Relaxed surfaces of CaPd2Si2 (I4/mmm)

Miller indices refer to the conventional cell with roughly a = 4.2 Å, c = 9.9 Å. A slab's termination, or an adsorbate's site, needn't be the most stable one. Unless it was free, the lattice is the bulk crystal's, which may come from another functional.

A (112) slab with O added as an adsorbate (3 Ca, 1 O, 6 Pd and 6 Si atoms), relaxed in RPBE with the first 9 atoms held:
16
Lattice="5.8116 0 0 0 6.0528 0 0 0 21.4502" pbc="T T F"
Si 3.251 0 6.378
Ca 4.287 3.026 6.872
Pd 1.422 1.432 7.014
Pd 1.422 4.621 7.014
Si 5.312 0 7.498
Si 1.65 3.026 8.795
Ca 2.66 0 9.475
Pd 5.565 1.549 9.475
Pd 5.565 4.504 9.475
Si 3.632 2.979 10.153
Si 5.806 0.055 11.371
Pd 3.989 4.602 11.838
Pd 3.832 1.378 11.971
Ca 1.026 3.047 12.439
Si 2.111 5.887 12.722
O 1.553 4.766 13.75

A (112) slab with O added as an adsorbate (3 Ca, 1 O, 6 Pd and 6 Si atoms), relaxed in RPBE with the first 9 atoms held:
16
Lattice="5.8116 0 0 0 6.0528 0 0 0 21.4502" pbc="T T F"
Si 3.251 0 6.378
Ca 4.287 3.026 6.872
Pd 1.422 1.432 7.014
Pd 1.422 4.621 7.014
Si 5.312 0 7.498
Si 1.65 3.026 8.795
Ca 2.66 0 9.475
Pd 5.565 1.549 9.475
Pd 5.565 4.504 9.475
Si 3.651 3.054 10.105
Si 5.637 0.002 11.338
Pd 3.884 1.524 11.956
Pd 3.848 4.599 11.992
Ca 1.041 2.918 12.064
O 0.919 0.532 12.59
Si 2.475 0.05 13.206

A (112) slab with O added as an adsorbate (3 Ca, 1 O, 6 Pd and 6 Si atoms), relaxed in RPBE with the first 9 atoms held:
16
Lattice="5.8116 0 0 0 6.0528 0 0 0 21.4502" pbc="T T F"
Si 3.251 0 6.378
Ca 4.287 3.026 6.872
Pd 1.422 1.432 7.014
Pd 1.422 4.621 7.014
Si 5.312 0 7.498
Si 1.65 3.026 8.795
Ca 2.66 0 9.475
Pd 5.565 1.549 9.475
Pd 5.565 4.504 9.475
Si 3.647 3.026 10.127
Si 0.035 0 11.372
Pd 3.932 1.427 11.884
Pd 3.932 4.626 11.884
Ca 1.004 3.026 12.267
Si 2.221 0 12.787
O 1.454 0 14.165

A (112) slab (3 Ca, 6 Pd and 6 Si atoms), relaxed in RPBE with the first 9 atoms held:
15
Lattice="5.8116 0 0 0 6.0528 0 0 0 21.4502" pbc="T T F"
Si 3.251 0 6.378
Ca 4.287 3.026 6.872
Pd 1.422 1.432 7.014
Pd 1.422 4.621 7.014
Si 5.312 0 7.498
Si 1.65 3.026 8.795
Ca 2.66 0 9.475
Pd 5.565 1.549 9.475
Pd 5.565 4.504 9.475
Si 3.669 3.026 10.151
Si 0.02 0 11.448
Pd 3.912 1.432 11.928
Pd 3.912 4.62 11.928
Ca 1.046 3.026 12.079
Si 2.084 0 12.562
